Relaxed surfaces of GaSbHgTe (Pmn21)

Miller indices refer to the conventional cell with roughly a = 4.5 Å, b = 8.9 Å, c = 6.3 Å. A slab's termination, or an adsorbate's site, needn't be the most stable one. Unless it was free, the lattice is the bulk crystal's, which may come from another functional.

A (122) slab (10 Ga, 10 Hg, 10 Sb and 10 Te atoms), relaxed in r2SCAN+rVV10 with the first 8 atoms held:
40
Lattice="10.8407 0 0 -3.6991 10.3528 0 0 0 23.6494" pbc="T T F"
Hg 7.121 5.148 11.602
Te 4.314 5.585 11.697
Te 0.679 8.119 11.666
Ga 3.63 0.285 11.909
Sb 8.182 2.661 11.878
Ga -0.005 2.823 11.88
Sb 0.977 0.369 12.048
Hg 3.486 8.423 11.994
Te 0.6 8.042 6.871
Te 0.7 0.349 7.09
Sb 4.366 4.954 7.192
Sb 7.977 2.699 7.336
Hg 3.19 7.356 7.668
Hg 3.401 0.082 7.965
Ga -0.339 2.519 8.025
Ga 6.849 4.981 8.012
Hg -0.08 6.495 9.097
Te 7.939 6.861 9.411
Te 4.287 9.395 9.451
Ga 7.219 1.57 9.637
Ga 3.627 4.099 9.586
Sb 0.956 4.03 9.715
Hg 7.112 9.719 9.708
Sb 4.563 1.637 9.849
Te 8.069 6.893 13.788
Hg 3.53 3.986 13.959
Te 0.703 4.295 13.973
Sb 4.61 1.456 14.088
Ga 7.265 1.557 14.143
Ga 7.28 9.389 14.214
Sb 4.609 9.469 14.23
Hg 0.092 7.215 14.288
Hg 6.824 5.205 15.57
Hg -0.078 2.255 15.752
Ga 3.283 7.871 15.798
Ga -0.194 10.223 15.854
Te 7.953 2.79 16.352
Te 4.203 5.524 16.396
Sb -2.727 10.24 16.581
Sb 0.882 8.025 16.796

A (010) slab (4 Ga, 4 Hg, 4 Sb and 4 Te atoms), relaxed in r2SCAN+rVV10:
16
Lattice="4.3994 0 0 0 6.3325 0 0 0 30.0692" pbc="T T F"
Te 0 1.342 7.036
Hg 2.2 2.903 7.867
Ga 0 0.163 9.392
Sb 2.2 4.999 9.594
Sb 0 1.818 11.48
Ga 2.2 3.314 11.653
Hg 0 6.329 13.493
Te 2.2 4.59 13.955
Te 0 1.424 16.114
Hg 2.2 3.163 16.576
Ga 0 0.147 18.416
Sb 2.2 4.985 18.589
Sb 0 1.833 20.475
Ga 2.2 3.329 20.677
Hg 0 6.069 22.202
Te 2.2 4.508 23.033

A (110) slab (6 Ga, 6 Hg, 6 Sb and 6 Te atoms), relaxed in r2SCAN+rVV10:
24
Lattice="6.3325 0 0 0 10.0059 0 0 0 26.7743" pbc="T T F"
Sb 5.114 0.263 7.891
Hg 3.178 8.456 8.199
Te 1.142 6.869 8.942
Ga 3.658 1.752 9.48
Te 4.605 4.145 9.603
Ga 0.022 9.075 9.948
Sb 1.654 0.928 10.973
Hg 3.126 6.179 11.018
Hg 6.275 3.015 11.591
Sb 4.817 8.172 11.928
Te 1.403 5.046 12.976
Ga 3.166 9.986 12.951
Te 4.569 2.059 13.798
Ga 0 7.124 13.823
Sb 1.65 8.939 14.846
Hg 3.109 4.09 15.183
Hg 6.292 0.925 15.756
Sb 4.82 6.176 15.801
Ga 3.188 8.036 16.826
Te 1.439 2.96 17.171
Ga 0.492 5.352 17.294
Te 4.308 0.235 17.832
Hg 0.012 8.655 18.575
Sb 1.947 6.841 18.883

A (120) slab (8 Ga, 8 Hg, 8 Sb and 8 Te atoms), relaxed in r2SCAN+rVV10:
32
Lattice="6.3325 0 0 0 12.5771 0 0 0 29.4448" pbc="T T F"
Hg 3.211 11.821 8.213
Te 1.193 10.07 8.443
Sb 5.143 1.055 8.498
Ga 0.051 11.863 10.076
Ga 3.684 1.974 10.478
Hg 2.853 9.073 10.64
Te 4.659 4.198 11.304
Te 1.223 7.004 11.501
Sb 1.693 0.709 11.643
Sb 4.934 10.397 11.777
Hg 6.26 2.467 12.864
Hg 3.149 5.773 13.216
Ga 0.111 8.695 13.188
Ga 3.226 11.812 13.259
Te 4.639 0.904 14.717
Te 1.472 3.979 14.728
Sb 1.7 10.194 14.689
Sb 4.866 7.265 14.756
Ga 0.06 5.648 16.185
Hg 6.315 11.687 16.229
Ga 3.277 8.765 16.257
Hg 3.093 2.416 16.581
Sb 1.768 7.062 17.668
Sb 4.86 4.174 17.802
Te 4.389 10.456 17.943
Te 1.493 0.685 18.141
Hg 6.019 8.386 18.805
Ga 0.518 2.908 18.967
Ga 3.217 5.597 19.369
Sb 1.977 3.828 20.947
Te 4.359 7.39 21.002
Hg 0.045 5.639 21.232

A (100) slab (6 Ga, 6 Hg, 6 Sb and 6 Te atoms), relaxed in r2SCAN+rVV10:
24
Lattice="6.3325 0 0 0 8.9868 0 0 0 25.2785" pbc="T T F"
Sb 1.902 1.007 6.883
Te 1.306 5.682 6.852
Hg 0.309 3.04 7.742
Ga 0.444 7.975 7.692
Hg 3.065 5.962 9.033
Ga 3.129 1.108 9.237
Te 4.442 3.417 9.414
Sb 4.811 8.038 9.432
Te 1.337 5.633 11.415
Sb 1.671 0.979 11.476
Ga 6.33 7.903 11.622
Hg 6.265 3.077 11.689
Hg 3.099 5.91 13.589
Ga 3.164 1.084 13.657
Sb 4.837 8.008 13.802
Te 4.503 3.354 13.864
Sb 1.645 0.949 15.847
Te 1.276 5.57 15.865
Ga 6.295 7.879 16.042
Hg 6.231 3.025 16.245
Hg 3.475 5.947 17.536
Ga 3.61 1.012 17.587
Te 4.472 3.305 18.426
Sb 5.069 7.98 18.396

A (132) slab (12 Ga, 12 Hg, 12 Sb and 12 Te atoms), relaxed in r2SCAN+rVV10 with the first 18 atoms held:
48
Lattice="10.8407 0 0 -0.1283 11.8407 0 0 0 25.5359" pbc="T T F"
Te 4.314 6.034 10.594
Te 0.679 8.529 11.041
Hg 3.486 8.765 11.42
Ga -0.069 10.957 11.754
Sb 8.118 11.013 11.906
Sb 4.612 1.455 12.171
Ga 7.265 1.614 12.203
Hg 3.55 3.95 12.368
Te 0.744 4.361 12.544
Te 7.949 6.855 12.991
Hg 10.756 7.092 13.371
Ga 7.201 9.284 13.704
Sb 4.547 9.34 13.856
Sb 0.912 11.622 14.122
Ga 3.566 11.781 14.154
Hg -0.021 2.277 14.319
Te 8.013 2.687 14.495
Te 4.378 5.182 14.942
Te 7.765 0.092 6.996
Sb 4.348 2.351 7.739
Sb 0.772 4.58 8.008
Hg 10.129 0.322 8.199
Te 7.841 7.703 8.28
Ga 6.854 2.067 8.372
Ga 3.235 4.45 8.864
Hg 10.403 6.842 8.895
Te 4.231 10.084 9.018
Hg 7.006 10.045 9.602
Ga 3.782 0.677 9.749
Sb 1.099 0.854 10.075
Ga 0.044 3.31 10.211
Hg 7.159 5.791 10.189
Sb 8.193 3.224 10.299
Hg 7.258 5.47 15.384
Ga 3.69 7.629 15.742
Sb 1.013 7.738 15.773
Hg 7.008 0.522 15.964
Sb 8.22 9.999 16.057
Ga 0.043 10.196 16.212
Hg 3.015 3.28 16.374
Te 4.314 0.794 16.602
Ga 10.51 5.848 16.968
Te 0.424 3.379 17.153
Ga 7.043 8.161 17.501
Sb 8.111 5.825 17.982
Sb 4.547 7.883 18.238
Hg 2.976 10.076 18.236
Te 0.579 11.295 18.466

A (112) slab (10 Ga, 10 Hg, 10 Sb and 10 Te atoms), relaxed in r2SCAN+rVV10 with the first 13 atoms held:
40
Lattice="10.0059 0 0 -3.8687 10.1269 0 0 0 25.8093" pbc="T T F"
Hg 6.367 2.523 10.856
Te 4.022 0.741 11.245
Hg 0.738 8.086 11.257
Ga 0.015 3.834 12.082
Sb -1.079 6.256 12.119
Ga 5.155 9.688 12.716
Sb 8.183 2.081 12.831
Te 3.082 8.095 13.081
Hg 4.433 5.607 13.327
Hg 2.672 1.043 13.728
Te 2.088 3.824 13.716
Ga -1.919 6.917 14.553
Sb -3.013 9.34 14.59
Sb 2.869 0.382 6.946
Sb -2.147 6.166 7.664
Ga -0.431 8.167 7.741
Te 6.822 2.051 7.972
Ga -1.29 3.801 8.379
Te 2.078 7.878 8.632
Hg 4.314 10.019 8.916
Hg 2.355 5.257 9.306
Ga 2.118 0.645 9.374
Sb 0.864 3.049 9.686
Ga 7.097 6.585 10.175
Sb 6.361 9.142 10.416
Te 5.011 5.005 10.616
Ga 7.206 2.559 15.269
Sb 6.288 5.091 15.256
Te 5.111 0.91 15.47
Hg 2.742 8.493 15.866
Te 0.261 6.666 16.042
Hg 0.763 3.61 16.201
Ga 5.955 10.034 16.974
Ga 4.744 5.974 17.167
Sb 8.741 2.291 17.382
Hg 3.59 1.899 17.501
Hg -0.839 8.325 17.757
Sb 4.267 8.332 18.115
Te 2.986 4.435 18.251
Te 1.777 0.182 18.921

A (112) slab (20 Ga, 20 Hg, 20 Sb and 20 Te atoms), relaxed in r2SCAN+rVV10 with the first 32 atoms held:
80
Lattice="10.8407 0 0 -3.6991 18.6941 0 0 0 26.6456" pbc="T T F"
Ga -0.059 1.074 11.081
Ga 3.512 10.421 11.081
Sb 2.594 0.96 11.196
Sb 6.165 10.307 11.196
Te 10.033 3.579 11.447
Te 2.763 12.926 11.447
Hg 7.227 3.205 11.693
Hg -0.043 12.553 11.693
Te 6.398 6.032 12.082
Hg 3.592 6.479 12.093
Te -0.872 15.379 12.082
Hg 7.162 15.826 12.093
Ga -0.123 8.671 12.918
Ga 3.448 18.018 12.918
Sb 2.53 8.829 12.955
Sb 6.101 18.176 12.955
Ga 3.512 1.781 13.552
Ga 7.083 11.128 13.552
Sb 6.165 1.667 13.667
Sb -1.105 11.014 13.667
Te 2.763 4.285 13.918
Te 6.334 13.632 13.918
Hg -0.043 3.912 14.164
Hg 3.528 13.259 14.164
Te -0.872 6.739 14.553
Hg 7.162 7.185 14.564
Te 2.699 16.086 14.553
Hg -0.107 16.533 14.564
Ga 10.718 0.031 15.389
Sb 2.53 0.188 15.426
Ga 3.448 9.378 15.389
Sb 6.101 9.535 15.426
Te -0.77 4.36 6.975
Hg 7.856 5.78 7.376
Sb 6.321 7.932 7.837
Sb -0.791 16.468 7.838
Sb 10.144 0.541 8.533
Sb 2.805 9.855 8.564
Ga -3.169 16.91 8.592
Ga 3.891 7.459 8.667
Te 6.602 2.9 8.808
Te -0.618 12.292 8.802
Ga 7.628 0.531 9.229
Hg -0.158 5.739 9.232
Ga 0.28 9.885 9.231
Te 6.456 14.674 9.46
Te 2.756 5.328 9.566
Hg 4.049 2.651 9.7
Hg 7.682 11.954 9.711
Hg 3.898 15.318 10.146
Ga -0.308 17.261 10.226
Ga 7.122 7.963 10.363
Sb -1.039 8.017 10.505
Sb 2.401 17.523 10.524
Ga 6.958 2.42 16.074
Sb 9.663 2.378 16.117
Ga -0.283 11.742 16.119
Sb 2.4 11.716 16.09
Te 6.02 4.949 16.212
Te -1.043 14.302 16.324
Hg 6.918 13.907 16.678
Hg 2.939 4.906 16.754
Te 6.012 16.784 16.915
Hg -0.077 8.091 16.955
Hg 2.958 17.424 17.014
Te 2.749 7.692 17.261
Ga 7.261 10.602 17.52
Ga 3.567 0.984 17.766
Hg 7.975 5.483 17.885
Ga 3.76 12.884 17.978
Ga 0.213 3.487 18.052
Sb 6.177 1.098 18.203
Sb -1.074 10.317 18.198
Hg 0.368 15.434 18.371
Hg -2.879 17.273 18.608
Sb 2.611 3.173 18.888
Sb 6.156 12.512 18.924
Te 2.959 15.056 19.1
Te -0.604 5.699 19.173
Te -0.574 17.758 19.747
